Relaxed structures from a DFT study of C at the coincidence interface of Mo(110) with N-terminated wurtzite AlN(000-1)

They can include metastable forms and reference structures, such as a clean host or a free molecule. Learned potentials proposed many of the starting structures, and made any amorphous part.

A periodic cell (Al40CMo72N40), relaxed in r2SCAN with the first 32 atoms held:
153
Lattice="-2.7286 7.7175 0 -10.9142 0 0 -1.0442 -0.6612 23.7837" pbc="T T T"
N -10.884 4.419 20.343
N -5.427 4.419 20.343
N -8.123 -0.19 20.369
N -2.667 -0.19 20.369
N -10.875 1.337 20.422
N -5.418 1.337 20.422
N -8.164 2.907 20.392
N -2.707 2.907 20.392
N -13.583 5.993 20.377
N -8.126 5.993 20.377
Al -9.059 1.349 21.027
Al -3.602 1.349 21.027
Al -11.819 2.879 21.017
Al -6.362 2.879 21.017
Al -9.093 4.477 21.002
Al -3.636 4.477 21.002
Al -11.752 5.965 21.004
Al -6.295 5.965 21.004
Al -11.789 -0.212 21.061
Al -6.333 -0.212 21.061
Mo -10.664 1.088 23.52
Mo -5.207 1.088 23.52
Mo -7.94 1.014 23.633
Mo -2.483 1.014 23.633
Mo -8.805 3.602 23.628
Mo -3.348 3.602 23.628
Mo -9.786 6.134 23.608
Mo -4.329 6.134 23.608
Mo -11.526 3.683 23.651
Mo -6.069 3.683 23.651
Mo -12.526 6.201 23.652
Mo -7.07 6.201 23.652
Mo -10.526 0.427 2.011
Mo -7.807 0.421 1.99
Mo -5.069 0.427 2.011
Mo -2.352 0.419 1.99
Mo -11.419 2.977 1.999
Mo -8.707 2.978 2.006
Mo -5.959 2.98 1.999
Mo -3.25 2.976 2.01
Mo -12.348 5.555 2.024
Mo -9.606 5.569 2.029
Mo -6.892 5.556 2.023
Mo -4.147 5.571 2.028
Mo -9.609 1.694 4.226
Mo -6.884 1.7 4.237
Mo -4.147 1.69 4.226
Mo -1.424 1.698 4.236
Mo -10.513 4.267 4.241
Mo -7.788 4.266 4.23
Mo -5.059 4.265 4.24
Mo -2.333 4.266 4.235
Mo -11.433 6.848 4.236
Mo -8.703 6.848 4.234
Mo -5.97 6.84 4.238
Mo -3.249 6.846 4.229
Mo -11.439 2.975 6.447
Mo -5.968 2.97 6.437
Mo -12.328 5.553 6.431
Mo -10.524 0.412 6.462
Mo -7.788 0.409 6.455
Mo -5.065 0.392 6.455
Mo -2.332 0.394 6.463
Mo -8.701 2.983 6.469
Mo -3.246 2.96 6.453
Mo -9.609 5.542 6.45
Mo -6.873 5.539 6.454
Mo -4.143 5.539 6.471
Mo -1.452 1.646 8.702
Mo -9.634 1.708 8.677
Mo -6.913 1.686 8.701
Mo -4.183 1.674 8.672
Mo -10.493 4.286 8.682
Mo -7.782 4.253 8.659
Mo -5.068 4.253 8.671
Mo -2.287 4.255 8.687
Mo -8.663 6.827 8.68
Mo -5.934 6.816 8.713
Mo -3.198 6.832 8.679
Mo -11.385 6.873 8.661
C -2.291 4.223 10.779
Mo -4.048 5.36 10.799
Mo -5.203 0.27 10.876
Mo -10.575 0.411 10.916
Mo -2.249 0.372 10.871
Mo -7.724 0.49 10.867
Mo -3.549 2.663 10.946
Mo -8.86 2.918 10.905
Mo -11.561 2.951 10.864
Mo -6.128 3.02 10.92
Mo -9.486 5.419 10.867
Mo -6.711 5.589 10.923
Mo -12.022 5.822 10.94
N -6.38 -0.142 12.844
N -0.909 -0.134 12.839
N -9.053 1.369 12.769
N -3.585 1.356 12.786
N -9.096 4.433 12.879
N -11.789 2.921 13.036
N -6.351 2.92 13.033
N -3.694 4.459 13.005
N -6.41 5.976 13.019
N -11.845 5.991 13.056
Al -8.18 -0.182 13.518
Al -2.718 -0.203 13.514
Al -10.89 1.395 13.514
Al -5.425 1.384 13.496
Al -8.138 2.915 13.547
Al -2.67 2.948 13.542
Al -10.893 4.45 13.532
Al -13.665 5.998 13.507
Al -8.203 5.998 13.502
Al -5.457 4.458 13.567
N -8.15 -0.153 15.401
N -2.697 -0.165 15.396
N -10.863 1.354 15.4
N -5.406 1.358 15.389
N -8.171 2.907 15.419
N -2.703 2.906 15.422
N -10.876 4.456 15.433
N -13.632 6.01 15.409
N -8.186 6.004 15.397
N -5.443 4.454 15.461
Al -6.347 -0.169 16.004
Al -0.89 -0.173 16.008
Al -9.079 1.366 16.028
Al -3.618 1.369 16.019
Al -11.799 2.904 15.997
Al -6.348 2.898 16.005
Al -9.083 4.46 16.018
Al -3.628 4.461 16.004
Al -11.813 6.004 15.981
Al -6.366 6.003 15.993
N -11.807 -0.177 17.891
N -6.347 -0.177 17.888
N -9.086 1.362 17.911
N -3.629 1.362 17.905
N -11.812 2.889 17.893
N -6.359 2.883 17.898
N -9.074 4.453 17.899
N -3.619 4.453 17.894
N -11.807 5.999 17.876
N -6.355 6.002 17.882
Al -8.149 -0.184 18.488
Al -2.694 -0.182 18.489
Al -10.889 1.353 18.512
Al -5.43 1.351 18.512
Al -8.164 2.908 18.501
Al -2.707 2.91 18.495
Al -10.893 4.444 18.465
Al -5.436 4.443 18.462
Al -13.608 5.998 18.485
Al -8.152 6 18.491

A periodic cell (Al40CMo72N40), relaxed in r2SCAN with the first 32 atoms held:
153
Lattice="-2.7286 7.7175 0 -10.9142 0 0 -1.0442 -0.6612 23.7837" pbc="T T T"
N -10.884 4.419 20.343
N -5.427 4.419 20.343
N -8.123 -0.19 20.369
N -2.667 -0.19 20.369
N -10.875 1.337 20.422
N -5.418 1.337 20.422
N -8.164 2.907 20.392
N -2.707 2.907 20.392
N -13.583 5.993 20.377
N -8.126 5.993 20.377
Al -9.059 1.349 21.027
Al -3.602 1.349 21.027
Al -11.819 2.879 21.017
Al -6.362 2.879 21.017
Al -9.093 4.477 21.002
Al -3.636 4.477 21.002
Al -11.752 5.965 21.004
Al -6.295 5.965 21.004
Al -11.789 -0.212 21.061
Al -6.333 -0.212 21.061
Mo -10.664 1.088 23.52
Mo -5.207 1.088 23.52
Mo -7.94 1.014 23.633
Mo -2.483 1.014 23.633
Mo -8.805 3.602 23.628
Mo -3.348 3.602 23.628
Mo -9.786 6.134 23.608
Mo -4.329 6.134 23.608
Mo -11.526 3.683 23.651
Mo -6.069 3.683 23.651
Mo -12.526 6.201 23.652
Mo -7.07 6.201 23.652
Mo -10.513 0.468 2.012
Mo -7.798 0.463 1.99
Mo -5.056 0.469 2.011
Mo -2.342 0.463 1.989
Mo -11.41 3.024 2.004
Mo -8.697 3.016 2.009
Mo -5.952 3.024 2.003
Mo -3.238 3.017 2.008
Mo -12.34 5.599 2.022
Mo -9.596 5.612 2.034
Mo -6.885 5.597 2.022
Mo -4.138 5.611 2.031
Mo -9.599 1.762 4.226
Mo -6.875 1.765 4.241
Mo -4.143 1.76 4.231
Mo -1.415 1.758 4.236
Mo -10.507 4.333 4.242
Mo -7.783 4.336 4.238
Mo -5.05 4.333 4.235
Mo -2.326 4.335 4.241
Mo -11.423 6.908 4.243
Mo -8.699 6.917 4.229
Mo -5.965 6.905 4.245
Mo -3.237 6.914 4.232
Mo -11.419 3.071 6.431
Mo -5.963 3.082 6.447
Mo -6.86 5.655 6.44
Mo -10.493 0.493 6.468
Mo -7.775 0.513 6.462
Mo -5.041 0.507 6.462
Mo -2.313 0.5 6.458
Mo -8.691 3.083 6.474
Mo -3.229 3.08 6.459
Mo -12.31 5.648 6.457
Mo -4.133 5.643 6.473
Mo -9.59 5.666 6.462
Mo -9.624 1.802 8.677
Mo -6.883 1.815 8.703
Mo -4.162 1.803 8.664
Mo -1.434 1.761 8.668
Mo -10.555 4.383 8.698
Mo -7.762 4.393 8.665
Mo -5.049 4.391 8.676
Mo -2.336 4.353 8.688
Mo -5.914 6.95 8.712
Mo -3.195 6.922 8.691
Mo -11.37 6.992 8.721
Mo -8.658 6.958 8.681
Mo -8.76 3.303 10.732
Mo -3.351 3.186 10.845
C -10.532 4.432 10.788
Mo -12.181 5.721 10.848
Mo -10.43 0.483 10.926
Mo -2.305 0.491 10.858
Mo -7.804 0.635 10.893
Mo -4.888 0.611 10.858
Mo -6.087 3.07 10.917
Mo -6.701 5.668 10.921
Mo -11.692 2.834 10.964
Mo -4.016 5.667 10.951
Mo -9.293 5.987 11.043
N -6.376 -0.269 12.786
N -0.919 -0.26 12.794
N -9.074 1.227 12.843
N -3.61 1.257 12.799
N -3.63 4.361 12.873
N -6.313 2.841 13.025
N -9.034 4.379 12.96
N -11.836 5.879 13.029
N -6.343 5.902 13.034
N -11.785 2.819 13.069
Al -8.191 -0.304 13.521
Al -2.708 -0.271 13.519
Al -10.879 1.277 13.529
Al -5.427 1.287 13.5
Al -8.133 2.812 13.5
Al -2.681 2.823 13.518
Al -10.855 4.371 13.515
Al -5.413 4.372 13.547
Al -13.614 5.9 13.503
Al -8.124 5.9 13.558
N -8.133 -0.24 15.404
N -2.679 -0.226 15.402
N -10.86 1.276 15.407
N -5.408 1.278 15.385
N -8.151 2.827 15.401
N -2.707 2.839 15.403
N -10.864 4.383 15.427
N -5.408 4.388 15.44
N -13.627 5.934 15.397
N -8.151 5.944 15.428
Al -6.339 -0.24 16.019
Al -0.88 -0.243 16.016
Al -9.063 1.296 16.015
Al -3.615 1.303 16.016
Al -11.794 2.838 15.985
Al -6.339 2.835 15.989
Al -9.065 4.383 16.002
Al -3.611 4.391 16.015
Al -11.8 5.927 15.981
Al -6.333 5.94 16
N -6.341 -0.215 17.896
N -0.884 -0.218 17.895
N -9.079 1.323 17.904
N -3.625 1.325 17.902
N -11.809 2.849 17.886
N -6.35 2.849 17.889
N -9.066 4.413 17.891
N -3.609 4.414 17.897
N -11.802 5.958 17.874
N -6.34 5.961 17.884
Al -8.146 -0.219 18.488
Al -2.687 -0.216 18.491
Al -10.882 1.319 18.509
Al -5.426 1.319 18.513
Al -8.158 2.873 18.496
Al -2.7 2.873 18.497
Al -10.885 4.406 18.462
Al -5.427 4.406 18.466
Al -13.6 5.962 18.491
Al -8.144 5.961 18.488

A periodic cell (Al40CMo72N40), relaxed in r2SCAN with the first 32 atoms held:
153
Lattice="-2.7286 7.7175 0 -10.9142 0 0 -1.0442 -0.6612 23.7837" pbc="T T T"
N -10.884 4.419 20.343
N -5.427 4.419 20.343
N -8.123 -0.19 20.369
N -2.667 -0.19 20.369
N -10.875 1.337 20.422
N -5.418 1.337 20.422
N -8.164 2.907 20.392
N -2.707 2.907 20.392
N -13.583 5.993 20.377
N -8.126 5.993 20.377
Al -9.059 1.349 21.027
Al -3.602 1.349 21.027
Al -11.819 2.879 21.017
Al -6.362 2.879 21.017
Al -9.093 4.477 21.002
Al -3.636 4.477 21.002
Al -11.752 5.965 21.004
Al -6.295 5.965 21.004
Al -11.789 -0.212 21.061
Al -6.333 -0.212 21.061
Mo -10.664 1.088 23.52
Mo -5.207 1.088 23.52
Mo -7.94 1.014 23.633
Mo -2.483 1.014 23.633
Mo -8.805 3.602 23.628
Mo -3.348 3.602 23.628
Mo -9.786 6.134 23.608
Mo -4.329 6.134 23.608
Mo -11.526 3.683 23.651
Mo -6.069 3.683 23.651
Mo -12.526 6.201 23.652
Mo -7.07 6.201 23.652
Mo -10.541 0.437 2.004
Mo -7.822 0.433 1.986
Mo -5.079 0.437 2.007
Mo -2.365 0.428 1.99
Mo -11.433 2.991 1.998
Mo -8.719 2.988 2.005
Mo -5.97 2.993 1.997
Mo -3.264 2.987 2.01
Mo -12.364 5.565 2.017
Mo -9.616 5.58 2.025
Mo -6.902 5.564 2.023
Mo -4.16 5.58 2.031
Mo -9.641 1.716 4.208
Mo -6.906 1.722 4.227
Mo -4.173 1.716 4.222
Mo -1.449 1.714 4.235
Mo -10.546 4.281 4.229
Mo -7.812 4.284 4.228
Mo -5.083 4.286 4.249
Mo -2.36 4.283 4.232
Mo -11.465 6.863 4.223
Mo -8.733 6.868 4.216
Mo -5.996 6.862 4.234
Mo -3.274 6.863 4.231
Mo -7.861 0.461 6.408
Mo -5.089 0.453 6.432
Mo -11.467 2.989 6.433
Mo -12.371 5.565 6.449
Mo -9.661 5.555 6.427
Mo -6.916 5.569 6.448
Mo -10.561 0.429 6.464
Mo -2.37 0.42 6.462
Mo -8.737 3.006 6.456
Mo -6.012 3.015 6.457
Mo -3.267 3.002 6.476
Mo -4.191 5.567 6.473
Mo -8.87 6.96 8.478
Mo -9.667 1.726 8.666
Mo -6.97 1.75 8.705
Mo -4.213 1.713 8.677
Mo -1.494 1.687 8.721
Mo -10.54 4.285 8.672
Mo -7.803 4.329 8.741
Mo -5.047 4.275 8.71
Mo -2.343 4.255 8.663
Mo -5.99 6.849 8.738
Mo -3.243 6.842 8.682
Mo -11.471 6.87 8.689
C -7.725 6.115 9.897
Mo -5.16 0.339 10.771
Mo -7.769 0.46 10.835
Mo -10.622 0.366 10.851
Mo -2.279 0.43 10.902
Mo -8.901 2.891 10.933
Mo -3.417 2.868 10.935
Mo -11.543 2.981 10.907
Mo -6.082 2.984 10.93
Mo -9.528 5.439 10.857
Mo -3.958 5.428 10.891
Mo -12.151 5.585 10.885
Mo -6.389 5.542 11.194
N -6.322 -0.207 12.832
N -8.991 1.343 12.784
N -3.521 1.331 12.813
N -0.867 -0.179 12.852
N -9.048 4.404 12.874
N -3.566 4.395 12.905
N -11.734 2.885 13.028
N -11.792 5.945 13.009
N -6.272 2.868 13.058
N -6.329 5.916 13.182
Al -8.127 -0.222 13.501
Al -5.364 1.318 13.49
Al -10.822 1.35 13.499
Al -8.069 2.879 13.543
Al -10.843 4.421 13.532
Al -13.586 5.966 13.503
Al -8.167 5.956 13.538
Al -2.656 -0.217 13.55
Al -2.602 2.876 13.553
Al -5.337 4.369 13.606
N -8.114 -0.187 15.39
N -2.648 -0.184 15.425
N -10.821 1.329 15.392
N -5.365 1.316 15.392
N -8.123 2.883 15.419
N -2.661 2.881 15.427
N -10.837 4.427 15.432
N -13.593 5.977 15.399
N -8.15 5.969 15.42
N -5.365 4.409 15.479
Al -6.314 -0.2 16.01
Al -0.845 -0.197 16.012
Al -9.038 1.34 16.019
Al -3.582 1.342 16.03
Al -11.756 2.875 16
Al -6.303 2.86 16.008
Al -9.047 4.426 16.027
Al -3.568 4.431 16.035
Al -11.773 5.976 15.982
Al -6.317 5.97 15.983
N -11.779 -0.193 17.893
N -6.327 -0.194 17.891
N -9.062 1.346 17.904
N -3.607 1.348 17.912
N -11.788 2.871 17.894
N -6.335 2.866 17.899
N -9.053 4.434 17.904
N -3.588 4.439 17.91
N -11.784 5.983 17.874
N -6.33 5.981 17.877
Al -8.129 -0.198 18.489
Al -2.672 -0.199 18.487
Al -10.865 1.338 18.514
Al -5.41 1.336 18.517
Al -8.143 2.892 18.502
Al -2.683 2.893 18.503
Al -10.872 4.428 18.468
Al -5.414 4.427 18.464
Al -13.583 5.986 18.494
Al -8.13 5.983 18.49

A periodic cell (Al40CMo71N40), relaxed in r2SCAN with the first 32 atoms held:
152
Lattice="-2.7286 7.7175 0 -10.9142 0 0 -1.0442 -0.6612 23.7837" pbc="T T T"
N -10.884 4.419 20.343
N -5.427 4.419 20.343
N -8.123 -0.19 20.369
N -2.667 -0.19 20.369
N -10.875 1.337 20.422
N -5.418 1.337 20.422
N -8.164 2.907 20.392
N -2.707 2.907 20.392
N -13.583 5.993 20.377
N -8.126 5.993 20.377
Al -9.059 1.349 21.027
Al -3.602 1.349 21.027
Al -11.819 2.879 21.017
Al -6.362 2.879 21.017
Al -9.093 4.477 21.002
Al -3.636 4.477 21.002
Al -11.752 5.965 21.004
Al -6.295 5.965 21.004
Al -11.789 -0.212 21.061
Al -6.333 -0.212 21.061
Mo -10.664 1.088 23.52
Mo -5.207 1.088 23.52
Mo -7.94 1.014 23.633
Mo -2.483 1.014 23.633
Mo -8.805 3.602 23.628
Mo -3.348 3.602 23.628
Mo -9.786 6.134 23.608
Mo -4.329 6.134 23.608
Mo -11.526 3.683 23.651
Mo -6.069 3.683 23.651
Mo -12.526 6.201 23.652
Mo -7.07 6.201 23.652
Mo -10.515 0.456 2.018
Mo -7.8 0.451 1.998
Mo -5.055 0.46 2.02
Mo -2.342 0.453 1.996
Mo -11.41 3.01 2.013
Mo -8.698 3.006 2.015
Mo -5.95 3.01 2.009
Mo -3.24 3.008 2.017
Mo -12.341 5.585 2.026
Mo -9.594 5.601 2.036
Mo -6.882 5.586 2.03
Mo -4.139 5.601 2.042
Mo -9.592 1.74 4.238
Mo -6.869 1.747 4.248
Mo -1.413 1.745 4.25
Mo -7.778 4.318 4.25
Mo -8.697 6.9 4.235
Mo -3.236 6.898 4.247
Mo -4.133 1.744 4.251
Mo -10.506 4.316 4.255
Mo -5.045 4.317 4.25
Mo -2.321 4.315 4.254
Mo -11.418 6.892 4.255
Mo -5.965 6.895 4.259
Mo -10.501 0.464 6.5
Mo -7.767 0.477 6.484
Mo -5.045 0.5 6.487
Mo -2.299 0.48 6.492
Mo -11.399 3.037 6.452
Mo -8.675 3.045 6.48
Mo -3.223 3.047 6.492
Mo -5.953 3.054 6.46
Mo -12.32 5.624 6.473
Mo -9.587 5.629 6.484
Mo -6.869 5.633 6.453
Mo -4.129 5.626 6.477
Mo -2.227 4.308 8.642
Mo -5.994 6.977 8.648
Mo -1.404 1.738 8.743
Mo -9.605 1.756 8.679
Mo -6.851 1.772 8.735
Mo -7.79 4.337 8.705
Mo -10.47 4.353 8.676
Mo -5.075 4.384 8.653
Mo -11.354 6.931 8.739
Mo -8.662 6.916 8.707
Mo -4.129 1.843 8.805
Mo -3.204 6.833 8.832
C -4.708 6.155 10.248
Mo -8.816 3.123 10.845
Mo -2.276 0.439 10.868
Mo -10.397 0.53 10.923
Mo -4.896 0.474 10.907
Mo -7.725 0.559 10.88
Mo -11.484 3.031 10.891
Mo -3.683 4.52 10.869
Mo -9.477 5.645 10.938
Mo -6.618 5.611 10.905
Mo -12.097 5.651 10.921
Mo -6.053 3.033 10.951
N -6.403 -0.247 12.774
N -0.9 -0.168 12.816
N -3.627 1.207 12.783
N -9.068 1.302 12.801
N -9.094 4.387 12.868
N -6.323 2.841 13.031
N -11.821 2.867 12.963
N -3.64 4.37 12.974
N -11.858 5.928 13.009
N -6.379 5.895 13.009
Al -2.728 2.805 13.441
Al -8.196 -0.251 13.508
Al -2.707 -0.281 13.508
Al -10.909 1.339 13.519
Al -5.428 1.287 13.5
Al -8.132 2.852 13.518
Al -10.908 4.396 13.513
Al -5.426 4.386 13.543
Al -8.17 5.93 13.496
Al -13.671 5.96 13.477
N -8.152 -0.21 15.39
N -2.689 -0.228 15.395
N -10.87 1.317 15.396
N -5.417 1.291 15.385
N -2.708 2.834 15.368
N -8.166 2.859 15.399
N -10.882 4.404 15.411
N -5.427 4.398 15.438
N -13.633 5.961 15.385
N -8.178 5.953 15.386
Al -6.351 -0.227 16.004
Al -0.889 -0.223 16.001
Al -9.079 1.323 16.013
Al -3.616 1.311 16.001
Al -6.345 2.849 15.99
Al -11.817 2.858 15.983
Al -9.084 4.408 16.001
Al -3.614 4.398 15.978
Al -6.354 5.947 15.985
Al -11.818 5.954 15.972
N -6.349 -0.209 17.886
N -0.89 -0.206 17.887
N -9.085 1.335 17.901
N -3.629 1.332 17.895
N -11.817 2.862 17.884
N -6.358 2.856 17.888
N -9.076 4.424 17.887
N -3.613 4.421 17.877
N -11.807 5.97 17.867
N -6.353 5.968 17.876
Al -8.151 -0.209 18.485
Al -2.693 -0.209 18.484
Al -10.89 1.329 18.506
Al -5.43 1.324 18.507
Al -8.163 2.883 18.495
Al -2.709 2.882 18.492
Al -10.894 4.417 18.461
Al -5.431 4.414 18.457
Al -13.608 5.97 18.481
Al -8.151 5.971 18.488

A periodic cell (Al40CMo71N40), relaxed in r2SCAN with the first 32 atoms held:
152
Lattice="-2.7286 7.7175 0 -10.9142 0 0 -1.0442 -0.6612 23.7837" pbc="T T T"
N -10.884 4.419 20.343
N -5.427 4.419 20.343
N -8.123 -0.19 20.369
N -2.667 -0.19 20.369
N -10.875 1.337 20.422
N -5.418 1.337 20.422
N -8.164 2.907 20.392
N -2.707 2.907 20.392
N -13.583 5.993 20.377
N -8.126 5.993 20.377
Al -9.059 1.349 21.027
Al -3.602 1.349 21.027
Al -11.819 2.879 21.017
Al -6.362 2.879 21.017
Al -9.093 4.477 21.002
Al -3.636 4.477 21.002
Al -11.752 5.965 21.004
Al -6.295 5.965 21.004
Al -11.789 -0.212 21.061
Al -6.333 -0.212 21.061
Mo -10.664 1.088 23.52
Mo -5.207 1.088 23.52
Mo -7.94 1.014 23.633
Mo -2.483 1.014 23.633
Mo -8.805 3.602 23.628
Mo -3.348 3.602 23.628
Mo -9.786 6.134 23.608
Mo -4.329 6.134 23.608
Mo -11.526 3.683 23.651
Mo -6.069 3.683 23.651
Mo -12.526 6.201 23.652
Mo -7.07 6.201 23.652
Mo -7.807 0.448 1.999
Mo -2.353 0.447 2.001
Mo -10.529 0.454 2.017
Mo -5.068 0.454 2.026
Mo -11.42 3.008 2.011
Mo -8.708 3.003 2.019
Mo -5.961 3.008 2.012
Mo -3.251 3.002 2.021
Mo -12.354 5.585 2.031
Mo -9.604 5.599 2.038
Mo -6.893 5.585 2.033
Mo -4.151 5.595 2.046
Mo -9.617 1.739 4.237
Mo -10.531 4.312 4.248
Mo -6.889 1.745 4.254
Mo -4.156 1.734 4.253
Mo -1.436 1.739 4.26
Mo -7.799 4.319 4.256
Mo -5.068 4.314 4.263
Mo -2.34 4.309 4.25
Mo -11.437 6.884 4.252
Mo -8.709 6.891 4.252
Mo -5.984 6.888 4.262
Mo -3.26 6.89 4.253
Mo -10.523 0.466 6.487
Mo -7.808 0.459 6.466
Mo -5.071 0.47 6.513
Mo -2.351 0.467 6.51
Mo -11.442 3.043 6.457
Mo -5.969 3.049 6.464
Mo -3.249 3.031 6.499
Mo -8.732 3.067 6.469
Mo -12.343 5.603 6.475
Mo -9.617 5.632 6.505
Mo -6.889 5.619 6.499
Mo -4.158 5.606 6.492
Mo -7.048 1.846 8.58
Mo -1.442 1.734 8.737
Mo -9.68 1.764 8.686
Mo -5.037 4.323 8.711
Mo -2.334 4.305 8.688
Mo -10.514 4.36 8.695
Mo -7.82 4.366 8.723
Mo -3.212 6.87 8.712
Mo -4.243 1.708 8.849
Mo -11.391 6.929 8.756
Mo -5.921 6.89 8.766
Mo -8.656 6.953 8.822
C -5.801 1.009 10.095
Mo -10.555 0.422 10.9
Mo -7.636 0.54 10.855
Mo -2.238 0.505 10.862
Mo -11.527 3.035 10.92
Mo -8.871 3.024 10.886
Mo -6.066 3.026 10.858
Mo -3.269 3.015 10.932
Mo -4.07 5.53 10.921
Mo -12.183 5.635 10.88
Mo -6.694 5.575 10.906
Mo -9.557 5.573 11.024
N -9.013 1.292 12.743
N -3.498 1.359 12.742
N -6.421 -0.317 12.792
N -0.882 -0.201 12.811
N -9.055 4.362 12.874
N -3.601 4.391 12.881
N -6.268 2.833 12.965
N -11.752 2.882 13.041
N -11.818 5.909 13.014
N -6.367 5.941 12.981
Al -5.363 1.232 13.328
Al -8.166 -0.267 13.509
Al -2.692 -0.218 13.482
Al -10.848 1.339 13.494
Al -8.07 2.831 13.5
Al -5.4 4.388 13.503
Al -13.61 5.942 13.494
Al -8.161 5.933 13.506
Al -2.633 2.866 13.561
Al -10.856 4.401 13.551
N -5.381 1.286 15.299
N -8.139 -0.207 15.392
N -2.669 -0.207 15.371
N -10.839 1.314 15.383
N -8.131 2.855 15.38
N -2.68 2.869 15.426
N -10.845 4.415 15.44
N -5.396 4.407 15.403
N -8.148 5.948 15.388
N -13.611 5.962 15.389
Al -6.322 -0.214 15.972
Al -0.869 -0.212 15.993
Al -9.05 1.325 16.011
Al -3.611 1.319 15.988
Al -6.304 2.836 15.95
Al -11.773 2.862 15.998
Al -9.044 4.406 16.007
Al -3.603 4.42 16.007
Al -11.791 5.961 15.986
Al -6.327 5.955 15.969
N -11.792 -0.201 17.879
N -6.332 -0.203 17.867
N -9.07 1.34 17.898
N -3.62 1.335 17.885
N -11.798 2.863 17.891
N -6.337 2.856 17.863
N -9.054 4.424 17.89
N -3.606 4.43 17.89
N -11.795 5.973 17.876
N -6.334 5.972 17.863
Al -8.134 -0.205 18.482
Al -2.682 -0.205 18.482
Al -10.874 1.33 18.51
Al -5.418 1.327 18.504
Al -8.143 2.884 18.493
Al -2.697 2.884 18.491
Al -10.876 4.42 18.464
Al -5.424 4.416 18.458
Al -13.597 5.977 18.488
Al -8.136 5.977 18.481

A periodic cell (Al40CMo71N40), relaxed in r2SCAN with the first 32 atoms held:
152
Lattice="-2.7286 7.7175 0 -10.9142 0 0 -1.0442 -0.6612 23.7837" pbc="T T T"
N -10.884 4.419 20.343
N -5.427 4.419 20.343
N -8.123 -0.19 20.369
N -2.667 -0.19 20.369
N -10.875 1.337 20.422
N -5.418 1.337 20.422
N -8.164 2.907 20.392
N -2.707 2.907 20.392
N -13.583 5.993 20.377
N -8.126 5.993 20.377
Al -9.059 1.349 21.027
Al -3.602 1.349 21.027
Al -11.819 2.879 21.017
Al -6.362 2.879 21.017
Al -9.093 4.477 21.002
Al -3.636 4.477 21.002
Al -11.752 5.965 21.004
Al -6.295 5.965 21.004
Al -11.789 -0.212 21.061
Al -6.333 -0.212 21.061
Mo -10.664 1.088 23.52
Mo -5.207 1.088 23.52
Mo -7.94 1.014 23.633
Mo -2.483 1.014 23.633
Mo -8.805 3.602 23.628
Mo -3.348 3.602 23.628
Mo -9.786 6.134 23.608
Mo -4.329 6.134 23.608
Mo -11.526 3.683 23.651
Mo -6.069 3.683 23.651
Mo -12.526 6.201 23.652
Mo -7.07 6.201 23.652
Mo -10.547 0.406 2.019
Mo -7.825 0.402 1.997
Mo -5.091 0.406 2.022
Mo -2.371 0.4 2
Mo -11.438 2.958 2.007
Mo -8.723 2.954 2.016
Mo -5.977 2.961 2.01
Mo -3.269 2.955 2.016
Mo -12.366 5.536 2.03
Mo -9.622 5.549 2.038
Mo -6.912 5.537 2.032
Mo -4.167 5.549 2.038
Mo -9.643 1.663 4.239
Mo -4.179 1.656 4.24
Mo -10.543 4.231 4.249
Mo -7.825 4.233 4.243
Mo -11.463 6.81 4.24
Mo -3.28 6.81 4.245
Mo -6.916 1.665 4.26
Mo -1.461 1.667 4.255
Mo -5.094 4.228 4.255
Mo -2.367 4.227 4.251
Mo -8.736 6.814 4.251
Mo -6.01 6.812 4.254
Mo -10.553 0.364 6.467
Mo -7.841 0.36 6.478
Mo -5.099 0.356 6.504
Mo -2.381 0.351 6.492
Mo -11.484 2.91 6.476
Mo -8.749 2.94 6.493
Mo -6.018 2.924 6.458
Mo -3.284 2.921 6.5
Mo -12.362 5.478 6.457
Mo -9.667 5.503 6.477
Mo -6.929 5.506 6.479
Mo -4.218 5.49 6.472
Mo -3.16 6.677 8.569
Mo -9.714 1.627 8.726
Mo -6.98 1.641 8.729
Mo -4.253 1.65 8.728
Mo -10.581 4.205 8.694
Mo -7.851 4.205 8.658
Mo -5.115 4.221 8.688
Mo -2.389 4.159 8.703
Mo -11.449 6.802 8.74
Mo -8.753 6.779 8.718
Mo -1.537 1.549 8.804
Mo -5.98 6.808 8.852
C -1.692 -0.255 10.08
Mo -10.89 0.256 10.946
Mo -5.263 0.318 10.88
Mo -7.783 0.426 10.894
Mo -8.91 2.873 10.894
Mo -3.466 2.879 10.899
Mo -6.128 2.967 10.904
Mo -9.623 5.396 10.865
Mo -4.175 5.419 10.876
Mo -6.89 5.46 10.863
Mo -12.264 5.557 10.862
Mo -11.587 2.971 10.957
N -8.996 1.399 12.776
N -3.598 1.466 12.799
N -6.35 -0.092 12.868
N -0.798 -0.096 12.934
N -9.061 4.467 12.889
N -3.611 4.491 12.875
N -6.322 6.055 12.86
N -11.765 2.94 13.024
N -6.307 2.969 13.021
N -11.797 6.002 12.986
Al -2.649 -0.076 13.365
Al -8.147 -0.163 13.53
Al -10.81 1.423 13.53
Al -5.38 1.44 13.508
Al -8.09 2.945 13.533
Al -2.661 2.955 13.536
Al -10.858 4.483 13.535
Al -5.402 4.509 13.507
Al -13.596 6.032 13.507
Al -8.145 6.05 13.455
N -2.668 -0.13 15.321
N -8.129 -0.14 15.405
N -10.823 1.399 15.412
N -5.385 1.391 15.398
N -8.133 2.934 15.41
N -2.675 2.944 15.414
N -10.845 4.483 15.429
N -5.397 4.496 15.405
N -13.595 6.021 15.402
N -8.132 6.032 15.357
Al -6.313 -0.147 15.988
Al -0.871 -0.146 15.967
Al -9.043 1.396 16.031
Al -3.586 1.386 15.991
Al -11.772 2.933 16.001
Al -6.313 2.937 15.988
Al -9.043 4.489 15.998
Al -3.598 4.487 16.007
Al -11.787 6.022 15.993
Al -6.317 6.049 15.958
N -11.792 -0.163 17.869
N -6.328 -0.166 17.878
N -9.064 1.378 17.913
N -3.607 1.375 17.89
N -11.797 2.906 17.894
N -6.338 2.908 17.886
N -9.054 4.472 17.886
N -3.606 4.468 17.893
N -11.791 6.012 17.881
N -6.333 6.018 17.859
Al -8.13 -0.171 18.487
Al -2.676 -0.168 18.481
Al -10.875 1.364 18.503
Al -5.412 1.367 18.5
Al -8.146 2.926 18.496
Al -2.693 2.921 18.492
Al -10.874 4.457 18.464
Al -5.422 4.461 18.461
Al -13.597 6.014 18.482
Al -8.131 6.014 18.484
